Relaxed structures: P6/mmm YB2(11-20) on P-6m2 WN(10-10)

3 cells of YB2(11-20) on 8 of WN(10-10), with [1-100] along [0001]; the film is strained by +1.2% and −1.7% in the plane and +0.2% along its normal. The learned potential PET-MAD placed the film on the substrate, for up to three pairs of terminations. DFT then relaxed up to 6 Å on each side of the interface, with the rest of the substrate held and the rest of the film rigid, and the same atoms of each slab alone.

The interface (42 B, 40 N, 40 W and 21 Y atoms), relaxed in r2SCAN+rVV10:
143
Lattice="0 5.7755 0 -11.3795 0 0 0 0 35.84" pbc="T T F"
W -8.534 2.885 6.637
W -5.689 2.885 6.637
W -2.845 2.885 6.637
W 0 2.885 6.637
W -8.534 5.773 6.637
W -5.689 5.773 6.637
W -2.845 5.773 6.637
W 0 5.773 6.637
N -9.956 1.442 7.348
N -7.111 1.442 7.348
N -4.266 1.442 7.348
N -1.422 1.442 7.348
N -9.956 4.33 7.348
N -7.111 4.33 7.348
N -4.266 4.33 7.348
N -1.422 4.33 7.348
W -9.959 2.886 9.002
W -7.114 2.886 9.002
W -4.269 2.886 9.002
W -1.424 2.886 9.002
W -9.959 5.774 9.002
W -7.114 5.774 9.002
W -4.269 5.774 9.002
W -1.424 5.774 9.002
N -8.535 1.445 9.847
N -5.69 1.445 9.847
N -2.845 1.445 9.847
N 0 1.445 9.847
N -8.535 4.333 9.847
N -5.69 4.333 9.847
N -2.845 4.333 9.847
N 0 4.333 9.847
W -8.535 0 11.481
W -5.69 0 11.481
W -2.845 0 11.481
W 0 0 11.481
W -8.535 2.888 11.481
W -5.69 2.888 11.481
W -2.845 2.888 11.481
W 0 2.888 11.481
N -9.957 1.444 12.302
N -7.112 1.444 12.302
N -4.267 1.444 12.302
N -1.422 1.444 12.302
N -9.957 4.332 12.302
N -7.112 4.332 12.302
N -4.267 4.332 12.302
N -1.422 4.332 12.302
W -9.96 2.887 13.915
W -7.114 2.889 13.939
W -4.261 2.887 13.915
W -1.425 2.889 13.91
W -9.966 0 13.968
W -7.113 0.001 13.976
W -4.26 0 13.968
W -1.423 0.001 13.961
N -8.543 1.369 14.757
N -5.682 1.371 14.757
N -2.828 1.365 14.758
N -0.018 1.365 14.757
N -8.543 4.407 14.758
N -5.683 4.406 14.757
N -2.827 4.412 14.758
N -0.019 4.411 14.757
W -8.555 2.888 16.286
W -5.671 2.888 16.287
W -2.835 2.888 16.259
W -0.01 2.888 16.259
W -11.375 0 16.472
W -8.532 0 16.506
W -5.693 0 16.506
W -2.85 0 16.473
N -9.995 1.492 17.129
N -7.113 1.496 17.115
N -4.23 1.492 17.128
N -9.995 4.283 17.129
N -7.113 4.279 17.116
N -4.23 4.283 17.129
N -1.423 1.434 17.394
N -1.423 4.34 17.394
B -1.424 0.911 18.927
B -1.424 4.862 18.927
Y -10.726 2.886 18.981
Y -7.114 2.886 19.021
Y -3.503 2.886 18.981
B -9.025 0.794 19.479
B -5.204 0.794 19.479
B -9.025 4.978 19.479
B -5.204 4.978 19.48
B -1.425 1.973 20.442
B -1.425 3.8 20.442
B -8.997 1.937 20.742
B -5.232 1.937 20.743
B -8.997 3.834 20.742
B -5.232 3.834 20.743
Y -11.011 5.774 20.737
Y -3.218 5.774 20.736
Y -7.114 5.774 20.859
Y -10.943 2.886 22.322
Y -3.286 2.886 22.322
B -1.425 0.941 22.416
B -9.034 0.965 22.418
B -5.194 0.965 22.418
Y -7.114 2.886 22.396
B -9.034 4.806 22.418
B -5.195 4.806 22.418
B -1.425 4.831 22.415
B -9.011 1.919 24.022
B -5.218 1.919 24.022
B -1.425 1.919 24.022
B -9.011 3.853 24.022
B -5.218 3.853 24.022
B -1.425 3.853 24.022
Y -10.908 5.773 24.022
Y -7.114 5.773 24.022
Y -3.321 5.773 24.022
B -9.012 0.963 25.636
B -5.219 0.963 25.636
B -1.426 0.963 25.636
B -9.012 4.811 25.634
B -5.218 4.811 25.634
B -1.425 4.811 25.634
Y -10.907 2.887 25.71
Y -7.113 2.887 25.71
Y -3.32 2.887 25.71
Y -10.908 5.774 27.282
Y -7.114 5.774 27.282
Y -3.321 5.774 27.282
B -9.013 1.957 27.38
B -5.22 1.957 27.38
B -1.427 1.957 27.38
B -9.011 3.813 27.383
B -5.218 3.813 27.383
B -1.424 3.813 27.383
B -9.011 0.839 28.742
B -5.218 0.839 28.742
B -1.425 0.839 28.742
B -9.011 4.931 28.74
B -5.218 4.931 28.74
B -1.424 4.931 28.74
Y -10.903 2.885 29.17
Y -7.109 2.885 29.17
Y -3.316 2.885 29.17

The strained slab of P6/mmm YB2(11-20) alone (42 B and 21 Y atoms), relaxed in r2SCAN+rVV10:
63
Lattice="0 5.7755 0 -11.3795 0 0 0 0 24" pbc="T T F"
Y -10.906 2.876 6.904
Y -7.113 2.876 6.904
Y -3.32 2.876 6.904
B -9.01 0.81 7.31
B -5.217 0.81 7.31
B -1.424 0.81 7.31
B -9.01 4.943 7.311
B -5.217 4.943 7.31
B -1.424 4.943 7.311
B -9.01 1.949 8.646
B -5.217 1.949 8.646
B -1.424 1.949 8.646
B -9.01 3.803 8.645
B -5.217 3.803 8.645
B -1.424 3.803 8.645
Y -10.906 5.764 8.764
Y -7.113 5.764 8.764
Y -3.32 5.764 8.764
Y -10.906 2.876 10.329
Y -7.113 2.876 10.329
Y -3.32 2.876 10.329
B -9.01 0.953 10.392
B -5.217 0.952 10.392
B -1.424 0.953 10.392
B -9.01 4.8 10.392
B -5.217 4.8 10.392
B -1.424 4.8 10.392
B -9.01 1.909 12.001
B -5.217 1.909 12.001
B -1.424 1.909 12.001
B -9.01 3.843 12.001
B -5.217 3.843 12.001
B -1.424 3.843 12.001
Y -10.906 5.764 12.001
Y -7.113 5.764 12.001
Y -3.32 5.764 12.001
B -9.011 0.954 13.615
B -5.218 0.954 13.615
B -1.425 0.954 13.615
B -9.011 4.801 13.613
B -5.217 4.801 13.613
B -1.424 4.801 13.613
Y -10.906 2.877 13.689
Y -7.112 2.877 13.689
Y -3.319 2.877 13.689
Y -10.906 5.764 15.261
Y -7.113 5.764 15.261
Y -3.32 5.764 15.261
B -9.012 1.948 15.36
B -5.219 1.948 15.36
B -1.426 1.948 15.36
B -9.01 3.804 15.362
B -5.216 3.804 15.362
B -1.423 3.804 15.362
B -9.01 0.829 16.721
B -5.217 0.829 16.721
B -1.424 0.829 16.721
B -9.01 4.922 16.719
B -5.216 4.922 16.719
B -1.423 4.922 16.719
Y -10.902 2.876 17.149
Y -7.108 2.876 17.149
Y -3.315 2.876 17.149
